Relaxed surfaces of Ni3Pt2Ga8In2 (R-3m)

Miller indices refer to the conventional cell with roughly a = 4.1 Å, c = 51.5 Å. A slab's termination, or an adsorbate's site, needn't be the most stable one. Unless it was free, the lattice is the bulk crystal's, which may come from another functional.

A (0001) slab (8 Ga, 2 In, 3 Ni and 2 Pt atoms), relaxed in RPBE:
15
Lattice="4.1693 0 0 -2.0846 3.6107 0 0 0 30.3518" pbc="T T F"
In 0 0 7.058
Pt 2.085 1.204 8.478
Ga 0 2.407 9.462
Ga 2.085 1.204 11.134
Ni 0 2.407 11.904
Ga 0 0 12.675
Ga 0 2.407 14.382
Ni 0 0 15.176
Ga 2.085 1.204 15.97
Ga 0 0 17.677
Ni 2.085 1.204 18.447
Ga 0 2.407 19.218
Ga 2.085 1.204 20.89
Pt 0 2.407 21.874
In 0 0 23.294

A (0001) slab with C added as an adsorbate (1 C, 24 Ga, 6 In, 9 Ni and 6 Pt atoms), relaxed in RPBE with the first 36 atoms held:
46
Lattice="0 7.2214 0 -6.2539 3.6107 0 0 0 30.3518" pbc="T T F"
In 0 0 5.808
In -2.085 3.611 5.808
In -4.169 7.221 5.808
Pt -2.085 1.204 7.228
Pt -4.169 4.814 7.228
Pt 0 4.814 7.228
Ga -4.169 2.407 8.212
Ga 0 2.407 8.212
Ga -2.085 6.018 8.212
Ga -2.085 1.204 9.884
Ga -4.169 4.814 9.884
Ga 0 4.814 9.884
Ni -4.169 2.407 10.654
Ni 0 2.407 10.654
Ni -2.085 6.018 10.654
Ga 0 0 11.425
Ga -2.085 3.611 11.425
Ga -4.169 7.221 11.425
Ga -4.169 2.407 13.132
Ga 0 2.407 13.132
Ga -2.085 6.018 13.132
Ni 0 0 13.926
Ni -2.085 3.611 13.926
Ni -4.169 7.221 13.926
Ga -2.085 1.204 14.72
Ga -4.169 4.814 14.72
Ga 0 4.814 14.72
Ga 0 0 16.427
Ga -2.085 3.611 16.427
Ga -4.169 7.221 16.427
Ni -2.085 1.204 17.197
Ni -4.169 4.814 17.197
Ni 0 4.814 17.197
Ga -4.169 2.407 17.968
Ga 0 2.407 17.968
Ga -2.085 6.018 17.968
Ga -1.993 1.151 19.704
Ga -0.088 4.762 19.704
Ga -4.168 4.917 19.704
Pt -4.166 2.405 20.427
Pt -6.253 6.017 20.768
Pt -2.084 6.017 20.768
In -6.191 3.575 22.237
In -2.144 3.575 22.237
In -4.168 7.291 22.237
C -4.168 2.407 22.49

A (0001) slab (24 Ga, 6 In, 9 Ni and 6 Pt atoms), relaxed in RPBE with the first 36 atoms held:
45
Lattice="0 7.2214 0 -6.2539 3.6107 0 0 0 30.3518" pbc="T T F"
In 0 0 5.808
In -2.085 3.611 5.808
In -4.169 7.221 5.808
Pt -2.085 1.204 7.228
Pt -4.169 4.814 7.228
Pt 0 4.814 7.228
Ga -4.169 2.407 8.212
Ga 0 2.407 8.212
Ga -2.085 6.018 8.212
Ga -2.085 1.204 9.884
Ga -4.169 4.814 9.884
Ga 0 4.814 9.884
Ni -4.169 2.407 10.654
Ni 0 2.407 10.654
Ni -2.085 6.018 10.654
Ga 0 0 11.425
Ga -2.085 3.611 11.425
Ga -4.169 7.221 11.425
Ga -4.169 2.407 13.132
Ga 0 2.407 13.132
Ga -2.085 6.018 13.132
Ni 0 0 13.926
Ni -2.085 3.611 13.926
Ni -4.169 7.221 13.926
Ga -2.085 1.204 14.72
Ga -4.169 4.814 14.72
Ga 0 4.814 14.72
Ga 0 0 16.427
Ga -2.085 3.611 16.427
Ga -4.169 7.221 16.427
Ni -2.085 1.204 17.197
Ni -4.169 4.814 17.197
Ni 0 4.814 17.197
Ga -4.169 2.407 17.968
Ga 0 2.407 17.968
Ga -2.085 6.018 17.968
Ga -2.089 1.206 19.648
Ga -4.181 4.817 19.648
Ga -0.008 4.823 19.648
Pt -4.173 2.409 20.628
Pt -0.009 2.417 20.626
Pt -2.098 6.021 20.626
In -0.01 0.006 22.057
In -2.093 3.616 22.06
In -4.178 7.226 22.06

A (0001) slab with CH3 added as an adsorbate (1 C, 24 Ga, 3 H, 6 In, 9 Ni and 6 Pt atoms), relaxed in RPBE with the first 36 atoms held:
49
Lattice="0 7.2214 0 -6.2539 3.6107 0 0 0 30.3518" pbc="T T F"
In 0 0 5.808
In -2.085 3.611 5.808
In -4.169 7.221 5.808
Pt -2.085 1.204 7.228
Pt -4.169 4.814 7.228
Pt 0 4.814 7.228
Ga -4.169 2.407 8.212
Ga 0 2.407 8.212
Ga -2.085 6.018 8.212
Ga -2.085 1.204 9.884
Ga -4.169 4.814 9.884
Ga 0 4.814 9.884
Ni -4.169 2.407 10.654
Ni 0 2.407 10.654
Ni -2.085 6.018 10.654
Ga 0 0 11.425
Ga -2.085 3.611 11.425
Ga -4.169 7.221 11.425
Ga -4.169 2.407 13.132
Ga 0 2.407 13.132
Ga -2.085 6.018 13.132
Ni 0 0 13.926
Ni -2.085 3.611 13.926
Ni -4.169 7.221 13.926
Ga -2.085 1.204 14.72
Ga -4.169 4.814 14.72
Ga 0 4.814 14.72
Ga 0 0 16.427
Ga -2.085 3.611 16.427
Ga -4.169 7.221 16.427
Ni -2.085 1.204 17.197
Ni -4.169 4.814 17.197
Ni 0 4.814 17.197
Ga -4.169 2.407 17.968
Ga 0 2.407 17.968
Ga -2.085 6.018 17.968
Ga -2.126 1.227 19.669
Ga -4.132 4.837 19.668
Ga -0.002 4.77 19.668
Pt -0.002 2.341 20.604
Pt -2.03 6.051 20.603
Pt -4.23 9.663 20.605
In -2.087 3.611 22.004
In -4.172 7.222 22.005
In -0.002 7.222 22.163
C -0.023 7.228 24.383
H -0.915 0.545 24.727
H -5.373 4.119 24.748
H -0.049 6.192 24.743
